Relaxed structures: Y4SiSe3

Films of Y4SiSe3 with (100) faces were cut to different thicknesses. Each has the bulk's composition, and bare surfaces. The in-plane lattice was held at the bulk's, and all atoms relaxed.

Y4SiSe3 (I4/mmm), relaxed in r2SCAN:
{"group": "I4/mmm", "cell": {"a": 5.778, "c": 11.638}, "sites": [["Se", "2b", 0, 0, 0.5], ["Se", "4d", 0, 0.5, 0.25], ["Si", "2a", 0, 0, 0], ["Y", "4c", 0, 0.5, 0], ["Y", "4e", 0, 0, 0.2398]]}

The (100) surface of Y4SiSe3 (I4/mmm), 5.7 Å film, relaxed in r2SCAN:
16
Lattice="5.7777 0 0 0 11.6385 0 0 0 15.8521" pbc="T T F"
Se 2.889 0 6.289
Se 0 2.888 6.31
Si 2.889 5.819 6.343
Se 0 8.751 6.31
Y 0 5.819 6.649
Y 0 0 6.724
Y 2.889 3.015 6.669
Y 2.889 8.624 6.669
Y 2.889 5.819 9.128
Y 2.889 0 9.203
Y 0 2.805 9.183
Y 0 8.834 9.183
Si 0 0 9.509
Se 2.889 2.932 9.542
Se 2.889 8.707 9.542
Se 0 5.819 9.563

The (100) surface of Y4SiSe3 (I4/mmm), 5.7 Å film, relaxed in PBEsol:
16
Lattice="5.7047 0 0 0 11.4704 0 0 0 15.8521" pbc="T T F"
Se 2.852 0 6.294
Se 0 2.853 6.31
Se 0 8.617 6.31
Si 2.852 5.735 6.359
Y 0 0 6.727
Y 2.852 2.951 6.694
Y 0 5.735 6.672
Y 2.852 8.52 6.694
Y 2.852 5.735 9.125
Y 2.852 0 9.18
Y 0 2.784 9.158
Y 0 8.686 9.158
Si 0 0 9.493
Se 2.852 2.882 9.542
Se 2.852 8.588 9.542
Se 0 5.735 9.558

The (100) surface of Y4SiSe3 (I4/mmm), 8.6 Å film, relaxed in r2SCAN:
24
Lattice="5.7777 0 0 0 11.6385 0 0 0 18.7042" pbc="T T F"
Se 2.889 0 6.297
Se 0 2.886 6.331
Se 0 8.752 6.331
Si 2.889 5.819 6.388
Y 2.889 3.016 6.597
Y 0 5.819 6.567
Y 2.889 8.623 6.597
Y 0 0 6.652
Si 0 0 9.352
Y 2.889 0 9.352
Y 0 2.818 9.352
Se 2.889 2.914 9.352
Se 0 5.819 9.352
Y 2.889 5.819 9.352
Se 2.889 8.724 9.352
Y 0 8.821 9.352
Y 0 0 12.052
Y 2.889 3.016 12.107
Y 0 5.819 12.138
Y 2.889 8.623 12.107
Si 2.889 5.819 12.316
Se 2.889 0 12.407
Se 0 2.886 12.373
Se 0 8.752 12.373

The (100) surface of Y4SiSe3 (I4/mmm), 8.6 Å film, relaxed in PBEsol:
24
Lattice="5.7047 0 0 0 11.4704 0 0 0 18.7042" pbc="T T F"
Se 2.852 0 6.328
Se 0 2.85 6.358
Si 2.852 5.735 6.426
Se 0 8.621 6.358
Y 2.852 2.945 6.635
Y 0 5.735 6.604
Y 2.852 8.525 6.635
Y 0 0 6.668
Si 0 0 9.352
Y 2.852 0 9.352
Y 0 2.801 9.352
Se 2.852 2.87 9.352
Se 0 5.735 9.352
Y 2.852 5.735 9.352
Se 2.852 8.6 9.352
Y 0 8.669 9.352
Y 0 0 12.036
Y 2.852 2.945 12.07
Y 0 5.735 12.1
Y 2.852 8.525 12.07
Se 0 2.85 12.346
Si 2.852 5.735 12.278
Se 0 8.621 12.346
Se 2.852 0 12.376

The (100) surface of Y4SiSe3 (I4/mmm), 11.4 Å film, relaxed in r2SCAN:
32
Lattice="5.7777 0 0 0 11.6385 0 0 0 21.5563" pbc="T T F"
Se 2.889 0 6.29
Se 0 2.88 6.335
Si 2.889 5.819 6.329
Se 0 8.758 6.335
Y 2.889 3.03 6.589
Y 0 5.819 6.561
Y 2.889 8.609 6.589
Y 0 0 6.685
Y 2.889 0 9.322
Y 0 2.808 9.335
Se 0 5.819 9.343
Y 2.889 5.819 9.312
Y 0 8.83 9.335
Si 0 0 9.397
Se 2.889 2.92 9.356
Se 2.889 8.719 9.356
Y 0 0 12.244
Se 2.889 0 12.213
Se 0 2.899 12.201
Y 2.889 3.011 12.221
Y 0 5.819 12.234
Si 2.889 5.819 12.16
Y 2.889 8.628 12.221
Se 0 8.739 12.201
Y 2.889 5.819 14.871
Y 2.889 0 14.995
Y 0 2.79 14.967
Y 0 8.849 14.967
Si 0 0 15.227
Se 2.889 2.939 15.221
Se 2.889 8.7 15.221
Se 0 5.819 15.266

The (100) surface of Y4SiSe3 (I4/mmm), 11.4 Å film, relaxed in PBEsol:
32
Lattice="5.7047 0 0 0 11.4704 0 0 0 21.5563" pbc="T T F"
Se 2.852 0 6.332
Se 0 2.845 6.371
Si 2.852 5.735 6.385
Se 0 8.625 6.371
Y 0 5.735 6.62
Y 0 0 6.715
Y 2.852 2.955 6.653
Y 2.852 8.516 6.653
Y 2.852 0 9.335
Y 0 2.799 9.345
Y 2.852 5.735 9.322
Y 0 8.672 9.345
Si 0 0 9.413
Se 2.852 2.877 9.385
Se 0 5.735 9.371
Se 2.852 8.593 9.385
Si 2.852 5.735 12.143
Y 0 0 12.234
Se 2.852 0 12.186
Se 0 2.858 12.171
Y 2.852 2.937 12.211
Y 0 5.735 12.221
Y 2.852 8.534 12.211
Se 0 8.612 12.171
Y 2.852 5.735 14.841
Y 2.852 0 14.936
Y 0 2.781 14.903
Y 0 8.69 14.903
Si 0 0 15.171
Se 2.852 2.89 15.185
Se 0 5.735 15.224
Se 2.852 8.58 15.185

The (100) surface of Y4SiSe3 (I4/mmm), 14.3 Å film, relaxed in r2SCAN:
40
Lattice="5.7777 0 0 0 11.6385 0 0 0 24.4083" pbc="T T F"
Se 2.889 0 6.245
Se 0 2.887 6.281
Si 2.889 5.819 6.334
Se 0 8.751 6.281
Y 0 5.819 6.526
Y 0 0 6.62
Y 2.889 3.021 6.559
Y 2.889 8.618 6.559
Si 0 0 9.343
Y 2.889 0 9.265
Y 0 2.805 9.255
Se 2.889 2.909 9.346
Se 0 5.819 9.328
Y 2.889 5.819 9.291
Se 2.889 8.729 9.346
Y 0 8.834 9.255
Y 0 0 12.204
Se 2.889 0 12.204
Se 0 2.917 12.204
Y 2.889 3.013 12.204
Y 0 5.819 12.204
Si 2.889 5.819 12.204
Y 2.889 8.625 12.204
Se 0 8.722 12.204
Si 0 0 15.066
Y 2.889 0 15.143
Se 2.889 2.909 15.062
Se 0 5.819 15.081
Y 2.889 5.819 15.117
Se 2.889 8.729 15.062
Y 0 2.805 15.153
Y 0 8.834 15.153
Y 0 0 17.788
Y 2.889 3.021 17.85
Y 2.889 8.618 17.85
Y 0 5.819 17.882
Se 0 2.887 18.127
Si 2.889 5.819 18.074
Se 0 8.751 18.127
Se 2.889 0 18.163

The (100) surface of Y4SiSe3 (I4/mmm), 14.3 Å film, relaxed in PBEsol:
40
Lattice="5.7047 0 0 0 11.4704 0 0 0 24.4083" pbc="T T F"
Se 2.852 0 6.314
Se 0 2.851 6.341
Se 0 8.619 6.341
Si 2.852 5.735 6.411
Y 2.852 2.95 6.638
Y 0 5.735 6.604
Y 2.852 8.52 6.638
Y 0 0 6.674
Y 2.852 0 9.305
Y 0 2.79 9.291
Y 2.852 5.735 9.327
Y 0 8.68 9.291
Si 0 0 9.379
Se 2.852 2.866 9.388
Se 0 5.735 9.369
Se 2.852 8.604 9.388
Y 0 0 12.204
Se 2.852 0 12.204
Se 0 2.873 12.204
Y 2.852 2.939 12.204
Y 0 5.735 12.204
Si 2.852 5.735 12.204
Y 2.852 8.532 12.204
Se 0 8.597 12.204
Si 0 0 15.03
Se 2.852 2.866 15.02
Se 0 5.735 15.04
Se 2.852 8.604 15.02
Y 2.852 0 15.104
Y 0 2.79 15.118
Y 2.852 5.735 15.081
Y 0 8.68 15.118
Y 0 0 17.734
Y 2.852 2.95 17.77
Y 0 5.735 17.804
Y 2.852 8.52 17.77
Si 2.852 5.735 17.997
Se 2.852 0 18.094
Se 0 2.851 18.067
Se 0 8.619 18.067
